Relaxed structures from a DFT study of ring-C6 adsorbed on Al-terminated Al3Ti(110)

They can include metastable forms and reference structures, such as a clean host or a free molecule. Learned potentials proposed many of the starting structures, and made any amorphous part.

A slab (Al66C6Ti18), relaxed in rev-vdW-DF2 with the first 48 atoms held:
90
Lattice="10.842 0 0 -2.7105 12.9145 0 0 0 22.5" pbc="T T F"
Al 1.355 2.152 6
Al 4.066 2.152 6
Al 6.776 2.152 6
Al 9.487 2.152 6
Al -1.355 6.457 6
Al 1.355 6.457 6
Al 4.066 6.457 6
Al 6.776 6.457 6
Al -1.355 10.762 6
Al 1.355 10.762 6
Al 4.066 10.762 6
Al 6.776 10.762 6
Al 0 0 7.355
Ti 2.711 0 7.355
Al 5.421 0 7.355
Ti 8.132 0 7.355
Ti 0 4.305 7.355
Al 2.71 4.305 7.355
Ti 5.421 4.305 7.355
Al 8.132 4.305 7.355
Al 0 8.61 7.355
Ti 2.711 8.61 7.355
Al 5.421 8.61 7.355
Ti 8.131 8.61 7.355
Al 1.355 2.152 8.71
Al 4.066 2.152 8.71
Al 6.776 2.152 8.71
Al 9.487 2.152 8.71
Al -1.355 6.457 8.71
Al 1.355 6.457 8.71
Al 4.066 6.457 8.71
Al 6.776 6.457 8.71
Al -1.355 10.762 8.71
Al 1.355 10.762 8.71
Al 4.066 10.762 8.71
Al 6.776 10.762 8.71
Ti 0 0 10.066
Al 2.711 0 10.066
Ti 5.421 0 10.066
Al 8.132 0 10.066
Al 0 4.305 10.066
Ti 2.71 4.305 10.066
Al 5.421 4.305 10.066
Ti 8.132 4.305 10.066
Ti 0 8.61 10.066
Al 2.711 8.61 10.066
Ti 5.421 8.61 10.066
Al 8.131 8.61 10.066
Al 1.352 2.151 11.382
Al 4.067 2.153 11.385
Al -1.349 6.449 11.379
Al 1.354 6.457 11.375
Al 4.056 6.466 11.379
Al 6.775 6.457 11.384
Al -1.359 10.76 11.385
Al 1.356 10.764 11.382
Al 6.773 2.167 11.516
Al 9.487 2.163 11.514
Al 6.777 10.748 11.516
Al 4.063 10.751 11.513
Ti 0.04 4.362 12.72
Ti 5.373 4.386 12.741
Ti 8.172 8.528 12.742
Ti 2.663 8.553 12.721
Ti 2.708 0 12.792
Al 8.13 4.373 12.786
Al 5.416 8.542 12.787
Ti 8.129 0 12.88
Al 2.705 4.366 12.89
Al -0.001 8.548 12.891
Al 5.323 0.003 13.093
Al -2.618 12.91 13.092
Al 1.433 2.25 14.012
Al 3.984 2.257 14.015
Al -1.328 6.436 14.045
Al 1.351 6.457 14.026
Al 4.03 6.477 14.045
Al -1.281 10.658 14.016
Al 1.269 10.665 14.012
Al 6.771 6.457 14.062
Al 6.513 2.868 14.399
Al 9.747 2.866 14.399
Al 3.797 10.05 14.4
Al 7.033 10.043 14.403
C 6.723 0.005 14.6
C 6.825 12.908 14.599
C 7.421 1.218 14.853
C 8.847 1.212 14.853
C 4.701 11.701 14.854
C 6.127 11.695 14.854

A slab (Al66C6Ti18), relaxed in rev-vdW-DF2 with the first 48 atoms held:
90
Lattice="10.842 0 0 -2.7105 12.9145 0 0 0 22.5" pbc="T T F"
Al 1.355 2.152 6
Al 4.066 2.152 6
Al 6.776 2.152 6
Al 9.487 2.152 6
Al -1.355 6.457 6
Al 1.355 6.457 6
Al 4.066 6.457 6
Al 6.776 6.457 6
Al -1.355 10.762 6
Al 1.355 10.762 6
Al 4.066 10.762 6
Al 6.776 10.762 6
Al 0 0 7.355
Ti 2.711 0 7.355
Al 5.421 0 7.355
Ti 8.132 0 7.355
Ti 0 4.305 7.355
Al 2.71 4.305 7.355
Ti 5.421 4.305 7.355
Al 8.132 4.305 7.355
Al 0 8.61 7.355
Ti 2.711 8.61 7.355
Al 5.421 8.61 7.355
Ti 8.131 8.61 7.355
Al 1.355 2.152 8.71
Al 4.066 2.152 8.71
Al 6.776 2.152 8.71
Al 9.487 2.152 8.71
Al -1.355 6.457 8.71
Al 1.355 6.457 8.71
Al 4.066 6.457 8.71
Al 6.776 6.457 8.71
Al -1.355 10.762 8.71
Al 1.355 10.762 8.71
Al 4.066 10.762 8.71
Al 6.776 10.762 8.71
Ti 0 0 10.066
Al 2.711 0 10.066
Ti 5.421 0 10.066
Al 8.132 0 10.066
Al 0 4.305 10.066
Ti 2.71 4.305 10.066
Al 5.421 4.305 10.066
Ti 8.132 4.305 10.066
Ti 0 8.61 10.066
Al 2.711 8.61 10.066
Ti 5.421 8.61 10.066
Al 8.131 8.61 10.066
Al 9.486 2.119 11.399
Al 1.348 2.164 11.38
Al 4.076 2.163 11.4
Al 6.791 2.164 11.422
Al 9.446 6.408 11.426
Al 6.737 6.468 11.395
Al -1.394 10.809 11.425
Al 6.74 10.751 11.394
Al 1.324 6.399 11.53
Al 4.019 6.474 11.486
Al 4.018 10.744 11.488
Al 1.325 10.828 11.534
Ti -0.045 4.22 12.742
Al -0.15 8.613 12.67
Ti 8.071 8.609 12.731
Ti 2.672 0.102 12.759
Al 5.461 0.081 12.78
Al 2.75 4.234 12.771
Ti 5.439 4.338 12.847
Al 5.406 8.612 12.799
Ti 5.433 12.863 12.838
Al 8.124 4.243 12.948
Al -0.008 0.046 12.952
Ti 2.52 8.607 13.012
Al 1.313 2.179 14.048
Al 6.97 6.46 14.037
Al 6.96 10.746 14.039
Al 6.766 2.137 14.1
Al 9.437 2.136 14.061
Al 4.067 2.152 14.082
Al -1.097 6.609 14.069
Al -1.102 10.614 14.07
Al 4.267 6.413 14.263
Al 4.256 10.801 14.266
C 0.753 7.883 14.492
C 0.758 9.332 14.491
Al 1.247 5.426 14.559
Al 1.25 11.776 14.555
C 1.982 7.214 14.87
C 1.99 9.993 14.868
C 3.232 7.881 15.085
C 3.236 9.321 15.087
